Relaxed surfaces of CuMg8Ni15O24 (Cm)

Miller indices refer to the conventional cell with roughly a = 5.9 Å, b = 16.7 Å, c = 8.9 Å, beta = 90.5°. A slab's termination, or an adsorbate's site, needn't be the most stable one. Unless it was free, the lattice is the bulk crystal's, which may come from another functional.

A (010) slab (2 Cu, 16 Mg, 30 Ni and 48 O atoms, net moment 2 μB), relaxed in r2SCAN with the first 48 atoms held:
96
Lattice="5.9367 0 0 -0.0841 8.8308 0 0 0 28.9359" pbc="T T F"
Mg 2.965 0 11.333
Mg 5.933 0 11.331
O 1.471 1.47 11.331
O 4.439 1.47 11.331
Ni -0.023 2.937 11.336
Ni 2.945 2.938 11.339
O 1.446 4.419 11.333
O 4.415 4.42 11.342
Ni -0.056 5.894 11.336
Ni 2.913 5.893 11.338
O 1.412 7.358 11.334
O 4.38 7.358 11.329
O 2.962 0 13.417
O 5.921 0.005 13.411
Ni 1.472 1.478 13.415
Ni 4.438 1.479 13.415
O -0.013 2.941 13.413
O 2.947 2.947 13.425
Mg 1.448 4.416 13.416
Mg 4.423 4.408 13.435
O 2.91 5.884 13.426
O 5.88 5.887 13.421
Ni 1.402 7.36 13.43
Ni 4.375 7.353 13.415
Mg 5.906 0.019 15.502
O 1.473 1.493 15.501
O 4.434 1.457 15.501
Ni 0.002 2.924 15.508
Ni 2.969 2.943 15.508
O 4.516 4.334 15.508
O 1.491 4.453 15.508
Cu 2.904 5.896 15.506
Ni 5.877 5.899 15.508
O 4.329 7.329 15.502
O 1.316 7.439 15.501
Mg 2.85 8.83 15.503
O 2.962 0.001 17.587
O 5.921 0.006 17.593
Ni 1.472 1.479 17.59
Ni 4.438 1.48 17.59
O -0.012 2.942 17.605
O 2.947 2.948 17.594
Mg 1.449 4.418 17.6
Mg 4.423 4.41 17.581
O -0.056 5.887 17.598
O 2.912 5.885 17.591
Ni 1.402 7.361 17.575
Ni 4.376 7.354 17.592
Cu -0.056 5.883 7.033
O 1.477 1.481 7.141
O 4.434 1.482 7.141
O 1.391 7.333 7.126
O 4.399 7.336 7.125
Mg 5.935 0 7.212
Ni -0.026 2.942 7.191
Ni 2.944 2.948 7.188
O 1.429 4.43 7.163
O 4.431 4.433 7.164
Ni 2.913 5.888 7.189
Mg 2.882 8.827 7.207
Ni 1.474 1.481 9.232
Ni 4.436 1.481 9.232
O -0.027 2.947 9.245
O 2.942 2.96 9.235
Mg 1.426 4.439 9.25
O 2.913 5.887 9.244
Ni 1.399 7.336 9.232
Ni 4.398 7.335 9.23
O 2.883 8.825 9.244
O 5.936 0.005 9.252
Mg 4.428 4.439 9.252
O -0.056 5.892 9.334
Mg 0 0.001 19.673
Mg 2.967 0.001 19.672
O 1.472 1.47 19.669
O 4.438 1.471 19.669
Ni -0.025 2.937 19.693
Ni 2.943 2.938 19.692
O 1.447 4.419 19.666
O 4.411 4.418 19.661
Ni -0.055 5.894 19.691
Ni 2.914 5.895 19.689
O 1.415 7.361 19.664
O 4.381 7.361 19.666
O 0.001 0.001 21.734
O 2.969 0 21.735
Ni 1.471 1.471 21.729
Ni 4.439 1.472 21.729
Mg 1.443 4.416 21.713
Mg 4.412 4.416 21.711
Ni 1.415 7.362 21.726
Ni 4.383 7.362 21.728
O -0.028 2.941 21.775
O 2.94 2.941 21.775
O -0.054 5.893 21.774
O 2.915 5.893 21.767

A (010) slab (2 Cu, 16 Mg, 30 Ni and 48 O atoms, net moment 2 μB), relaxed in r2SCAN with the first 48 atoms held:
96
Lattice="5.9367 0 0 -0.0841 8.8308 0 0 0 28.9373" pbc="T T F"
Mg 2.937 0.018 11.333
O 1.465 1.456 11.332
O 4.44 1.492 11.333
Ni 0 2.942 11.339
Ni 2.97 2.923 11.34
O 1.547 4.333 11.34
O 4.459 4.452 11.339
Ni 2.908 5.898 11.34
Cu 5.871 5.895 11.337
O 1.36 7.328 11.333
O 4.284 7.438 11.333
Mg 5.817 8.829 11.334
O 2.952 0.005 13.425
O 5.93 0 13.419
Ni 1.469 1.479 13.421
Ni 4.439 1.478 13.421
O -0.022 2.947 13.425
O 2.956 2.941 13.436
Mg 1.454 4.409 13.413
Mg 4.417 4.417 13.431
O 2.912 5.887 13.429
O 5.88 5.884 13.423
Ni 1.407 7.353 13.423
Ni 4.369 7.361 13.407
Mg 2.965 0 15.505
Mg 5.933 0 15.503
O 1.471 1.47 15.503
O 4.439 1.47 15.503
Ni -0.023 2.937 15.508
Ni 2.945 2.938 15.511
O 1.446 4.419 15.506
O 4.415 4.42 15.515
Ni -0.056 5.894 15.509
Ni 2.913 5.893 15.51
O 1.412 7.358 15.506
O 4.38 7.358 15.501
O 2.962 0 17.59
O 5.921 0.005 17.583
Ni 1.472 1.478 17.588
Ni 4.438 1.479 17.587
O -0.013 2.941 17.586
O 2.947 2.947 17.597
Mg 1.448 4.416 17.589
Mg 4.423 4.408 17.607
O 2.91 5.884 17.598
O 5.88 5.887 17.593
Ni 1.402 7.36 17.603
Ni 4.375 7.353 17.587
O 1.469 1.476 7.149
O 4.44 1.474 7.149
Mg 2.965 0 7.212
Ni -0.026 2.945 7.198
Ni 2.942 2.944 7.194
O 1.443 4.416 7.198
O 4.415 4.417 7.19
Ni -0.057 5.885 7.203
Ni 2.911 5.885 7.202
O 1.409 7.353 7.154
O 4.378 7.353 7.16
Mg 5.848 8.83 7.214
Ni 1.469 1.479 9.231
Ni 4.439 1.478 9.231
Mg 4.415 4.415 9.249
Ni 1.406 7.352 9.233
Ni 4.369 7.36 9.249
O 2.952 0.006 9.256
O 5.93 0 9.263
O -0.023 2.947 9.26
O 2.955 2.94 9.251
Mg 1.454 4.407 9.266
O 2.91 5.885 9.262
O 5.877 5.882 9.263
Mg 2.935 -0.001 19.673
Mg 5.904 0.023 19.673
O 1.474 1.49 19.669
O 4.433 1.459 19.669
Ni 0.004 2.922 19.693
Ni 2.968 2.943 19.692
O 4.518 4.331 19.659
O 1.484 4.444 19.663
Cu 2.905 5.894 19.684
Ni 5.878 5.9 19.69
O 4.337 7.34 19.664
O 1.313 7.445 19.661
O 2.955 -0.001 21.735
O 5.912 0.008 21.744
Ni 1.471 1.472 21.734
Ni 4.437 1.474 21.734
Mg 1.449 4.414 21.713
Mg 4.43 4.406 21.69
O 2.913 5.892 21.726
Ni 1.396 7.372 21.705
Ni 4.376 7.366 21.725
O -0.007 2.933 21.789
O 2.952 2.945 21.775
O -0.055 5.894 21.772
